Relaxed structures: P4/nmm PbClF(001) on Fm-3m SrF2(111)

5 cells of PbClF(001) on 6 of SrF2(111), with [100] along [10-1]; the film is strained by +3.8% and −0.1% in the plane and −2.2% along its normal. The learned potential PET-MAD placed the film on the substrate, for up to three pairs of terminations. DFT then relaxed up to 6 Å on each side of the interface, with the rest of the substrate held and the rest of the film rigid, and the same atoms of each slab alone.

The interface (30 Cl, 102 F, 30 Pb and 36 Sr atoms), relaxed in r2SCAN+rVV10:
198
Lattice="4.0827 0 0 0 21.2145 0 0 0 53.76" pbc="T T F"
F 0.004 0.002 7.048
F 2.046 3.538 7.048
F 0.004 7.074 7.048
F 2.046 10.609 7.048
F 0.004 14.145 7.048
F 2.046 17.681 7.048
Sr 2.043 1.178 7.864
Sr 0.002 4.714 7.864
Sr 2.043 8.249 7.864
Sr 0.002 11.785 7.864
Sr 2.043 15.321 7.864
Sr 0.002 18.857 7.864
F 0.004 2.357 8.702
F 2.045 5.893 8.702
F 0.004 9.428 8.702
F 2.045 12.964 8.702
F 0.004 16.5 8.702
F 2.045 20.036 8.702
F 2.043 1.18 10.34
F 0.001 4.716 10.34
F 2.043 8.252 10.34
F 0.001 11.787 10.34
F 2.043 15.323 10.34
F 0.001 18.859 10.34
Sr 4.081 2.357 11.18
Sr 2.039 5.893 11.18
Sr 4.081 9.429 11.18
Sr 2.039 12.965 11.18
Sr 4.081 16.5 11.18
Sr 2.039 20.036 11.18
F 0 0 12.016
F 2.041 3.536 12.016
F 0 7.071 12.016
F 2.041 10.607 12.016
F 0 14.143 12.016
F 2.041 17.679 12.016
F 0 2.357 13.683
F 2.041 5.893 13.683
F 0 9.429 13.683
F 2.041 12.964 13.683
F 0 16.5 13.683
F 2.041 20.036 13.683
Sr 0 0 14.516
Sr 2.041 3.536 14.516
Sr 0 7.071 14.516
Sr 2.041 10.607 14.516
Sr 0 14.143 14.516
Sr 2.041 17.679 14.516
F 2.041 1.179 15.35
F 0 4.714 15.35
F 2.041 8.25 15.35
F 0 11.786 15.35
F 2.041 15.322 15.35
F 0 18.857 15.35
F 0 0 17.017
F 2.041 3.536 17.017
F 0 7.071 17.017
F 2.041 10.607 17.017
F 0 14.143 17.017
F 2.041 17.679 17.017
Sr 2.041 1.179 17.85
Sr 0 4.714 17.85
Sr 2.041 8.25 17.85
Sr 0 11.786 17.85
Sr 2.041 15.322 17.85
Sr 0 18.857 17.85
F 0 2.357 18.683
F 2.041 5.893 18.683
F 0 9.429 18.683
F 2.041 12.964 18.683
F 0 16.5 18.683
F 2.041 20.036 18.683
F 2.041 1.179 20.35
F 0 4.714 20.35
F 2.041 8.25 20.35
F 0 11.786 20.35
F 2.041 15.322 20.35
F 0 18.857 20.35
Sr 0 16.492 21.121
Sr 0.003 2.345 21.221
Sr 2.048 5.905 21.222
Sr 4.08 9.432 21.196
Sr 2.039 12.969 21.167
Sr 2.031 20.042 21.177
F 4.08 14.143 21.944
F 2.041 17.698 21.931
F 4.064 0.004 22.045
F 2.036 10.589 22.034
F 2.048 3.54 22.132
F 0.012 7.06 22.065
F 4.073 16.484 23.517
F 2.043 13.019 23.591
F 4.051 9.381 23.706
F 2.002 20.077 23.657
F 0.002 2.241 23.78
F 2.069 6.026 23.783
Sr 2.05 17.628 24.347
Sr 4.05 14.217 24.419
Sr 2.07 10.713 24.499
Sr 2.085 3.486 24.609
Sr 0.026 7.107 24.601
Sr 4.016 21.087 24.584
F 0.054 11.9 25.042
F 1.981 15.357 25.137
F 0.025 18.703 25.053
F 0.074 4.716 25.181
F 1.889 0.93 25.713
F 1.793 8.554 25.778
Cl 3.584 2.737 27.478
Cl 3.576 6.807 27.585
Cl 3.456 10.984 27.646
Cl 3.696 15.329 27.599
Cl 3.571 19.849 27.614
Pb 1.697 0.643 28.342
Pb 1.61 8.915 28.351
Pb 1.492 4.768 28.702
Pb 1.55 13.276 28.701
Pb 1.525 17.453 28.7
F 3.553 0.592 30.038
F 1.533 2.723 30.024
F 3.567 4.762 30.049
F 1.526 6.816 30.031
F 3.536 8.95 30.025
F 1.496 11.179 30.028
F 3.583 13.266 30.043
F 1.566 15.4 30.045
F 3.592 17.491 29.995
F 1.54 19.548 30.014
Pb 3.555 11.017 31.395
Pb 3.584 19.734 31.395
Pb 3.571 2.627 31.484
Pb 3.56 6.924 31.477
Pb 3.585 15.367 31.609
Cl 1.524 0.528 32.499
Cl 1.524 4.771 32.499
Cl 1.524 9.014 32.499
Cl 1.524 13.257 32.499
Cl 1.524 17.5 32.499
Cl 3.565 2.648 34.614
Cl 3.565 6.891 34.614
Cl 3.565 11.134 34.614
Cl 3.565 15.377 34.614
Cl 3.565 19.62 34.614
Pb 1.523 0.526 35.628
Pb 1.523 4.769 35.628
Pb 1.523 9.012 35.628
Pb 1.523 13.255 35.628
Pb 1.523 17.498 35.628
F 3.565 0.527 37.077
F 1.524 2.647 37.068
F 3.565 4.77 37.077
F 1.524 6.89 37.068
F 3.565 9.013 37.077
F 1.524 11.133 37.068
F 3.565 13.256 37.077
F 1.524 15.376 37.068
F 3.565 17.499 37.077
F 1.524 19.619 37.068
Pb 3.565 2.65 38.52
Pb 3.565 6.893 38.52
Pb 3.565 11.136 38.52
Pb 3.565 15.378 38.52
Pb 3.565 19.621 38.52
Cl 1.524 0.528 39.538
Cl 1.524 4.771 39.538
Cl 1.524 9.014 39.538
Cl 1.524 13.257 39.538
Cl 1.524 17.5 39.538
Cl 3.565 2.648 41.653
Cl 3.565 6.891 41.653
Cl 3.565 11.134 41.653
Cl 3.565 15.377 41.653
Cl 3.565 19.62 41.653
Pb 1.524 0.522 42.689
Pb 1.524 4.765 42.689
Pb 1.524 9.008 42.689
Pb 1.524 13.251 42.689
Pb 1.524 17.494 42.689
F 3.57 0.536 44.141
F 1.53 2.649 44.136
F 3.57 4.779 44.141
F 1.53 6.892 44.136
F 3.57 9.022 44.141
F 1.53 11.135 44.136
F 3.57 13.265 44.141
F 1.53 15.377 44.136
F 3.57 17.508 44.141
F 1.53 19.62 44.136
Pb 3.556 2.607 45.599
Pb 3.556 6.849 45.599
Pb 3.556 11.092 45.599
Pb 3.556 15.335 45.599
Pb 3.556 19.578 45.599
Cl 1.525 0.554 46.641
Cl 1.525 4.797 46.641
Cl 1.525 9.04 46.641
Cl 1.525 13.283 46.641
Cl 1.525 17.526 46.641

The strained slab of P4/nmm PbClF(001) alone (30 Cl, 30 F and 30 Pb atoms), relaxed in r2SCAN+rVV10:
90
Lattice="4.0827 0 0 0 21.2145 0 0 0 33.6" pbc="T T F"
Cl 3.559 2.72 7.271
Cl 3.556 6.965 7.271
Cl 3.556 11.208 7.27
Cl 3.562 15.449 7.273
Cl 3.562 19.694 7.266
Pb 1.513 0.406 8.318
Pb 1.507 4.647 8.316
Pb 1.506 8.89 8.32
Pb 1.508 13.134 8.315
Pb 1.514 17.375 8.317
F 3.565 0.516 9.77
F 1.514 2.672 9.764
F 3.555 4.757 9.767
F 1.517 6.912 9.764
F 3.555 9.003 9.772
F 1.52 11.159 9.763
F 3.558 13.246 9.766
F 1.518 15.399 9.765
F 3.566 17.487 9.768
F 1.517 19.643 9.764
Pb 3.554 2.62 11.21
Pb 3.556 6.861 11.209
Pb 3.558 11.107 11.21
Pb 3.556 15.348 11.211
Pb 3.556 19.591 11.21
Cl 1.514 0.531 12.233
Cl 1.514 4.774 12.233
Cl 1.514 9.017 12.233
Cl 1.514 13.26 12.233
Cl 1.514 17.503 12.233
Cl 3.554 2.651 14.348
Cl 3.554 6.894 14.348
Cl 3.554 11.137 14.348
Cl 3.554 15.38 14.348
Cl 3.554 19.623 14.348
Pb 1.513 0.529 15.362
Pb 1.513 4.772 15.362
Pb 1.513 9.015 15.362
Pb 1.513 13.258 15.362
Pb 1.513 17.501 15.362
F 3.555 0.53 16.811
F 1.514 2.65 16.802
F 3.555 4.773 16.811
F 1.514 6.893 16.802
F 3.555 9.016 16.811
F 1.514 11.136 16.802
F 3.555 13.259 16.811
F 1.514 15.379 16.802
F 3.555 17.502 16.811
F 1.514 19.622 16.802
Pb 3.555 2.653 18.254
Pb 3.555 6.896 18.254
Pb 3.555 11.139 18.254
Pb 3.555 15.381 18.254
Pb 3.555 19.624 18.254
Cl 1.514 0.531 19.272
Cl 1.514 4.774 19.272
Cl 1.514 9.017 19.272
Cl 1.514 13.26 19.272
Cl 1.514 17.503 19.272
Cl 3.554 2.651 21.387
Cl 3.554 6.894 21.387
Cl 3.554 11.137 21.387
Cl 3.554 15.38 21.387
Cl 3.554 19.623 21.387
Pb 1.514 0.525 22.424
Pb 1.514 4.768 22.424
Pb 1.514 9.011 22.424
Pb 1.514 13.254 22.424
Pb 1.514 17.497 22.424
F 3.559 0.539 23.875
F 1.519 2.652 23.87
F 3.559 4.782 23.875
F 1.519 6.895 23.87
F 3.559 9.025 23.875
F 1.519 11.138 23.87
F 3.559 13.268 23.875
F 1.519 15.381 23.87
F 3.559 17.511 23.875
F 1.519 19.623 23.87
Pb 3.546 2.61 25.333
Pb 3.546 6.853 25.333
Pb 3.546 11.095 25.333
Pb 3.546 15.338 25.333
Pb 3.546 19.581 25.333
Cl 1.514 0.557 26.375
Cl 1.514 4.8 26.375
Cl 1.514 9.043 26.375
Cl 1.514 13.286 26.375
Cl 1.514 17.529 26.375
